Relaxed crystal structures

BeB4ON4 (R3m), relaxed in r2SCAN:
{"group": "R3m", "cell": {"a": 2.568, "c": 31.821}, "sites": [["Be", "3a", 0, 0, 0], ["N", "3a", 0, 0, 0.0517], ["B", "3a", 0, 0, 0.4007], ["N", "3a", 0, 0, 0.4509], ["B", "3a", 0, 0, 0.7998], ["N", "3a", 0, 0, 0.8499], ["B", "3a", 0, 0, 0.1988], ["N", "3a", 0, 0, 0.249], ["B", "3a", 0, 0, 0.5979], ["O", "3a", 0, 0, 0.6454]]}

Be9BO9N (P3m1), relaxed in r2SCAN:
{"group": "P3m1", "cell": {"a": 2.667, "c": 21.876}, "sites": [["B", "1b", "1/3", "2/3", 0], ["O", "1b", "1/3", "2/3", 0.0745], ["Be", "1c", "2/3", "1/3", 0.0988], ["O", "1c", "2/3", "1/3", 0.1739], ["Be", "1b", "1/3", "2/3", 0.1992], ["O", "1b", "1/3", "2/3", 0.2741], ["Be", "1c", "2/3", "1/3", 0.2994], ["O", "1c", "2/3", "1/3", 0.3743], ["Be", "1b", "1/3", "2/3", 0.3996], ["O", "1b", "1/3", "2/3", 0.4746], ["Be", "1c", "2/3", "1/3", 0.4998], ["O", "1c", "2/3", "1/3", 0.5748], ["Be", "1b", "1/3", "2/3", 0.6], ["O", "1b", "1/3", "2/3", 0.675], ["Be", "1c", "2/3", "1/3", 0.7002], ["O", "1c", "2/3", "1/3", 0.7752], ["Be", "1b", "1/3", "2/3", 0.8004], ["O", "1b", "1/3", "2/3", 0.8754], ["Be", "1c", "2/3", "1/3", 0.9008], ["N", "1c", "2/3", "1/3", 0.9813]]}

Be9BO9N (Cm), relaxed in r2SCAN:
{"group": "Cm", "cell": {"a": 4.642, "b": 13.41, "c": 4.369, "beta": 90.02}, "sites": [["B", "2a", 0.3333, 0, 0.01], ["N", "2a", 0.3356, 0, 0.3433], ["Be", "4b", 0.3395, 0.1993, 0.0019], ["Be", "4b", 0.3321, 0.4004, 0.0028], ["O", "4b", 0.3348, 0.2011, 0.3759], ["O", "4b", 0.3359, 0.3989, 0.3754], ["Be", "2a", 0.66, 0, 0.4846], ["Be", "4b", 0.6685, 0.1998, 0.4965], ["Be", "4b", 0.6731, 0.4029, 0.4851], ["O", "2a", 0.6463, 0, 0.8758], ["O", "4b", 0.6724, 0.2006, 0.8764], ["O", "4b", 0.6764, 0.407, 0.876]]}

BeO (P63mc), relaxed in BEEF-vdW:
{"group": "P6_3mc", "cell": {"a": 2.724, "c": 4.423}, "sites": [["Be", "2b", "1/3", "2/3", 0], ["O", "2b", "1/3", "2/3", 0.3782]]}
